Relaxed structures: I4/mmm Mn2Au(001) on Fm-3m Co2FeAl(110)

6 cells of Mn2Au(001) on 3 of Co2FeAl(110), with [010] along [1-1-2]; the film is strained by +4.5% and −1.5% in the plane and −1.7% along its normal. The learned potential PET-MAD placed the film on the substrate, for up to three pairs of terminations. DFT then relaxed up to 6 Å on each side of the interface, with the rest of the substrate held and the rest of the film rigid, and the same atoms of each slab alone.

The interface (18 Al, 18 Au, 36 Co, 18 Fe and 36 Mn atoms), relaxed in r2SCAN+rVV10:
126
Lattice="3.9907 5.6437 0 -7.9814 5.6437 0 0 0 36" pbc="T T F"
Co 0 1.411 6.511
Fe -1.995 2.822 6.511
Fe 1.995 2.822 6.511
Co -3.991 4.233 6.511
Co 0 4.233 6.511
Al -5.986 5.644 6.511
Al -1.995 5.644 6.511
Al 1.995 5.644 6.511
Co -3.991 7.055 6.511
Co 0 7.055 6.511
Fe -1.995 8.466 6.511
Co -3.991 9.877 6.511
Fe 0 0 8.506
Co -1.995 1.411 8.506
Al -3.991 2.822 8.506
Al 0 2.822 8.506
Co -5.986 4.233 8.506
Co -1.995 4.233 8.506
Co 1.995 4.233 8.506
Fe -3.991 5.644 8.506
Fe 0 5.644 8.506
Co -5.986 7.055 8.506
Co -1.995 7.055 8.506
Al -3.991 8.466 8.506
Co 0 1.411 10.501
Fe -1.995 2.822 10.501
Fe 1.995 2.822 10.501
Co -3.991 4.233 10.501
Co 0 4.233 10.501
Al -5.986 5.644 10.501
Al -1.995 5.644 10.501
Al 1.995 5.644 10.501
Co -3.991 7.055 10.501
Co 0 7.055 10.501
Fe -1.995 8.466 10.501
Co -3.991 9.877 10.501
Fe -0.001 0 12.486
Co -1.995 1.416 12.501
Al -0.011 2.85 12.484
Co -2.007 4.249 12.519
Co 2.004 4.208 12.508
Fe -0.003 5.633 12.507
Fe -3.99 5.652 12.508
Co -1.986 7.034 12.518
Co -5.996 7.078 12.509
Al -3.981 8.436 12.486
Al -0.002 8.466 12.49
Co -1.999 9.872 12.501
Al 1.988 5.599 14.431
Al -5.983 5.692 14.433
Co -0.011 1.483 14.47
Fe -2.002 2.843 14.512
Co -4.002 4.231 14.501
Co 0.007 7.054 14.497
Fe -1.995 8.438 14.505
Co -3.986 9.805 14.468
Fe 1.994 2.82 14.591
Co -0.008 4.202 14.57
Al -1.998 5.64 14.562
Co -3.987 7.076 14.57
Fe -0.003 0.002 16.194
Co -5.997 4.311 16.342
Fe -0.002 5.697 16.448
Co 2.003 6.958 16.372
Fe -3.993 5.584 16.468
Al -0.007 8.459 16.489
Co -2.011 4.209 16.646
Co 1.967 4.367 16.639
Co -1.991 7.069 16.638
Al -0.017 2.732 16.727
Co -5.965 6.913 16.67
Al -3.981 8.557 16.701
Mn 0.024 0.107 18.547
Mn -2.353 2.12 18.482
Mn -1.597 9.308 18.482
Mn 1.997 2.844 18.568
Mn -0.708 4.59 18.613
Mn -3.29 6.78 18.616
Mn -3.092 4.315 19.736
Mn -0.887 7.075 19.715
Mn 1.642 5.239 19.773
Mn -5.619 6.143 19.801
Mn -0.243 2.395 19.9
Mn -3.733 9.012 19.878
Au -2.631 1.959 21.212
Au -5.34 3.779 21.217
Au 0.002 0.052 21.264
Au 2.007 2.876 21.283
Au -0.702 4.76 21.265
Au -3.274 6.642 21.267
Mn -0.329 2.407 22.645
Mn -3.016 4.275 22.613
Mn 1.654 5.239 22.608
Mn -5.635 6.15 22.61
Mn -0.961 7.116 22.616
Mn -3.648 8.988 22.645
Mn 0.006 0.052 23.995
Mn -2.655 1.933 23.995
Mn 2.001 2.874 23.995
Mn -5.315 3.815 23.995
Mn -0.659 4.755 23.995
Mn -3.32 6.636 23.995
Au -0.327 2.404 25.397
Au -2.987 4.285 25.397
Au 1.669 5.225 25.397
Au -5.648 6.166 25.397
Au -0.992 7.107 25.397
Au -3.652 8.988 25.397
Mn 0.006 0.052 26.799
Mn -2.655 1.933 26.799
Mn 2.001 2.874 26.799
Mn -5.315 3.814 26.799
Mn -0.659 4.755 26.799
Mn -3.32 6.636 26.799
Mn -0.327 2.404 28.15
Mn -2.987 4.285 28.15
Mn 1.669 5.225 28.15
Mn -5.648 6.166 28.15
Mn -0.992 7.107 28.15
Mn -3.652 8.988 28.15
Au 0.006 0.052 29.552
Au -2.655 1.933 29.552
Au 2.001 2.874 29.552
Au -5.315 3.815 29.552
Au -0.659 4.755 29.552
Au -3.32 6.636 29.552

The strained slab of I4/mmm Mn2Au(001) alone (18 Au and 36 Mn atoms), relaxed in r2SCAN+rVV10:
54
Lattice="3.9907 5.6437 0 -7.9814 5.6437 0 0 0 25.6" pbc="T T F"
Mn -0.021 0.034 7.271
Mn -2.682 1.915 7.271
Mn 1.974 2.856 7.271
Mn -5.342 3.796 7.271
Mn -0.686 4.737 7.271
Mn -3.347 6.618 7.271
Mn -0.354 2.385 8.61
Mn -3.014 4.267 8.61
Mn 1.642 5.207 8.61
Mn -5.675 6.148 8.61
Mn -1.019 7.089 8.61
Mn -3.679 8.97 8.61
Au -0.021 0.034 10.021
Au -2.682 1.915 10.021
Au 1.974 2.856 10.021
Au -5.342 3.796 10.021
Au -0.686 4.737 10.021
Au -3.347 6.618 10.021
Mn -0.354 2.385 11.413
Mn -3.014 4.267 11.413
Mn 1.642 5.207 11.413
Mn -5.675 6.148 11.413
Mn -1.019 7.089 11.413
Mn -3.679 8.97 11.413
Mn -0.021 0.034 12.775
Mn -2.682 1.915 12.775
Mn 1.974 2.856 12.775
Mn -5.342 3.796 12.775
Mn -0.686 4.737 12.775
Mn -3.347 6.618 12.775
Au -0.354 2.385 14.177
Au -3.014 4.267 14.177
Au 1.642 5.207 14.177
Au -5.675 6.148 14.177
Au -1.019 7.089 14.177
Au -3.679 8.97 14.177
Mn -0.021 0.034 15.578
Mn -2.682 1.915 15.578
Mn 1.974 2.856 15.578
Mn -5.342 3.796 15.578
Mn -0.686 4.737 15.578
Mn -3.347 6.618 15.578
Mn -0.354 2.385 16.93
Mn -3.014 4.267 16.93
Mn 1.642 5.207 16.93
Mn -5.675 6.148 16.93
Mn -1.019 7.089 16.93
Mn -3.679 8.97 16.93
Au -0.021 0.034 18.331
Au -2.682 1.915 18.331
Au 1.974 2.856 18.331
Au -5.342 3.796 18.331
Au -0.686 4.737 18.331
Au -3.347 6.618 18.331
